Relaxed surfaces of La3MgO (Pm-3m)

Miller indices refer to the conventional cell with roughly a = 5.1 Å. A slab's termination, or an adsorbate's site, needn't be the most stable one. Unless it was free, the lattice is the bulk crystal's, which may come from another functional.

A (100) slab (6 La, 2 Mg and 2 O atoms), relaxed in RPBE with the first 5 atoms held:
10
Lattice="5.1788 0 0 0 5.1788 0 0 0 23.4082" pbc="T T F"
La 2.589 0 10.409
La 0 2.589 10.409
O 2.589 2.589 10.409
Mg 0 0 12.999
La 2.589 2.589 12.999
La 2.589 2.589 7.984
Mg 0 0 8.106
La 2.589 0 15.609
La 0 2.589 15.609
O 2.589 2.589 15.632

A (100) slab with N added as an adsorbate (6 La, 2 Mg, 1 N and 2 O atoms), relaxed in RPBE with the first 5 atoms held:
11
Lattice="5.1788 0 0 0 5.1788 0 0 0 23.4082" pbc="T T F"
La 2.589 2.589 6.734
Mg 0 0 6.856
La 2.589 0 9.159
La 0 2.589 9.159
O 2.589 2.589 9.159
La 2.589 2.601 11.603
Mg 0 0.027 11.917
La 2.589 0.023 14.331
La 0 2.661 14.333
O 2.589 2.668 14.27
N 0 5.073 14.323

A (100) slab with N added as an adsorbate (6 La, 2 Mg, 1 N and 2 O atoms), relaxed in RPBE with the first 5 atoms held:
11
Lattice="5.1788 0 0 0 5.1788 0 0 0 23.4082" pbc="T T F"
La 2.589 0 6.549
La 0 2.589 6.549
O 2.589 2.589 6.526
Mg 0 0 9.159
La 2.589 2.589 9.159
O 2.721 2.721 11.446
La 5.152 2.479 12.07
La 2.479 5.152 12.07
N 1.336 1.336 13.711
Mg 5.096 5.096 14.451
La 2.319 2.319 15.254

A (221) slab (18 La, 6 Mg and 6 O atoms), relaxed in r2SCAN+rVV10 with the first 10 atoms held:
30
Lattice="7.212 0 0 3.606 10.818 0 0 0 24.9894" pbc="T T F"
La 1.803 0.601 11.22
La 5.409 0.601 11.22
O 7.212 6.01 11.22
Mg 3.606 8.414 12.07
La 7.212 8.414 12.07
O 3.606 0 12.92
La 1.803 5.409 12.92
La 5.409 5.409 12.92
La 3.606 2.404 13.77
Mg 7.212 2.404 13.77
La 1.718 2.095 7.989
La 5.494 2.095 7.989
O 3.606 7.438 8.446
La 3.606 9.719 8.513
Mg 7.212 9.85 8.739
La 5.435 6.492 9.384
La 8.989 6.492 9.384
O 7.212 1.225 9.526
Mg 3.606 3.612 10.405
La 7.212 3.553 10.599
O 3.606 4.811 14.642
La 5.437 10.192 14.552
La 8.987 10.192 14.552
Mg 7.212 7.114 15.361
La 3.606 7.264 15.587
O 3.606 9.678 16.183
La 1.879 4.198 16.333
La 5.333 4.198 16.333
Mg 3.606 1.252 16.979
La 7.212 0.695 17.343

A (111) slab (15 La, 5 Mg and 5 O atoms), relaxed in r2SCAN+rVV10 with the first 10 atoms held:
25
Lattice="7.212 0 0 3.606 6.2458 0 0 0 28.8893" pbc="T T F"
O 7.212 4.164 12.236
Mg 0 0 13.709
La 3.606 0 13.709
La 1.803 3.123 13.709
La 5.409 3.123 13.709
O 3.606 2.082 15.181
La 1.803 1.041 16.653
La 5.409 1.041 16.653
La 3.606 4.164 16.653
Mg 7.212 4.164 16.653
La 1.715 0.99 7.774
La 5.497 0.99 7.774
La 3.606 4.265 7.774
Mg 7.212 4.164 7.906
O 0 0 9.326
Mg 3.606 2.082 10.676
La 7.212 2.085 10.759
La 5.411 5.203 10.759
La 9.013 5.203 10.759
O 0 0 18.15
Mg 3.606 2.082 19.411
La 7.212 2.064 19.661
La 5.393 5.214 19.661
La 9.031 5.214 19.661
O 7.212 4.164 20.509

A (311) slab (21 La, 7 Mg and 7 O atoms), relaxed in r2SCAN+rVV10 with the first 15 atoms held:
35
Lattice="7.212 0 0 3.606 11.9598 0 0 0 27.172" pbc="T T F"
O 7.212 6.524 11.664
La 1.803 4.893 12.433
La 5.409 4.893 12.433
La 3.606 10.873 12.433
Mg 7.212 10.873 12.433
O 3.606 3.262 13.202
La 1.803 1.631 13.97
La 5.409 1.631 13.97
Mg 3.606 7.611 13.97
La 7.212 7.611 13.97
O 0 0 14.739
La 3.606 4.349 15.508
Mg 7.212 4.349 15.508
La 5.409 10.329 15.508
La 9.015 10.329 15.508
La 3.606 8.724 8.009
Mg 7.212 8.865 8.143
La 5.302 11.491 9.29
La 9.122 11.491 9.29
La 7.212 5.504 9.468
Mg 3.606 5.622 9.615
O 3.606 9.842 10.148
La 3.606 2.333 10.931
La 5.419 8.214 10.93
La 9.005 8.214 10.93
Mg 7.212 2.189 10.955
O 7.212 8.709 16.273
Mg 3.606 1.288 16.962
La 5.414 7.174 17.046
La 9.01 7.174 17.046
La 7.212 1.04 17.122
O 3.606 5.599 17.833
La 1.849 3.996 18.602
La 5.363 3.996 18.602
O 7.212 2.687 18.704

A (221) slab (36 La, 12 Mg and 12 O atoms), relaxed in r2SCAN+rVV10 with the first 24 atoms held:
60
Lattice="7.212 0 0 0 21.636 0 0 0 25.8393" pbc="T T F"
La 0 8.414 11.22
Mg 3.606 8.414 11.22
Mg 0 19.232 11.22
La 3.606 19.232 11.22
O 3.606 0 12.07
La 1.803 5.409 12.07
La 5.409 5.409 12.07
O 0 10.818 12.07
La 1.803 16.227 12.07
La 5.409 16.227 12.07
Mg 0 2.404 12.92
La 3.606 2.404 12.92
La 0 13.222 12.92
Mg 3.606 13.222 12.92
O 3.606 4.808 13.77
La 1.803 10.217 13.77
La 5.409 10.217 13.77
O 0 15.626 13.77
La 1.803 21.035 13.77
La 5.409 21.035 13.77
Mg 0 7.212 14.62
La 3.606 7.212 14.62
La 0 18.03 14.62
Mg 3.606 18.03 14.62
La 0 20.971 7.643
Mg 3.606 20.417 8.019
La 1.836 17.489 8.666
La 5.376 17.489 8.666
O 0 1.17 8.823
La 1.703 6.769 8.774
La 5.509 6.769 8.774
La 0 3.607 9.327
O 3.606 12.22 9.273
La 3.606 14.493 9.423
Mg 3.606 3.803 9.589
Mg 0 14.541 9.639
La 1.779 11.31 10.24
La 5.433 11.31 10.24
O 0 5.968 10.344
La 1.833 0.639 10.44
La 5.379 0.639 10.44
O 3.606 16.87 10.352
La 1.773 14.987 15.399
La 5.439 14.987 15.399
O 3.606 9.658 15.495
O 0 20.392 15.487
La 1.827 4.316 15.599
La 5.385 4.316 15.599
Mg 3.606 1.085 16.2
Mg 0 11.823 16.25
La 0 1.133 16.416
La 3.606 12.019 16.512
O 0 3.406 16.566
O 3.606 14.456 17.016
La 1.903 8.857 17.065
La 5.309 8.857 17.065
La 1.77 19.773 17.173
La 5.442 19.773 17.173
Mg 0 16.845 17.82
La 3.606 16.291 18.196
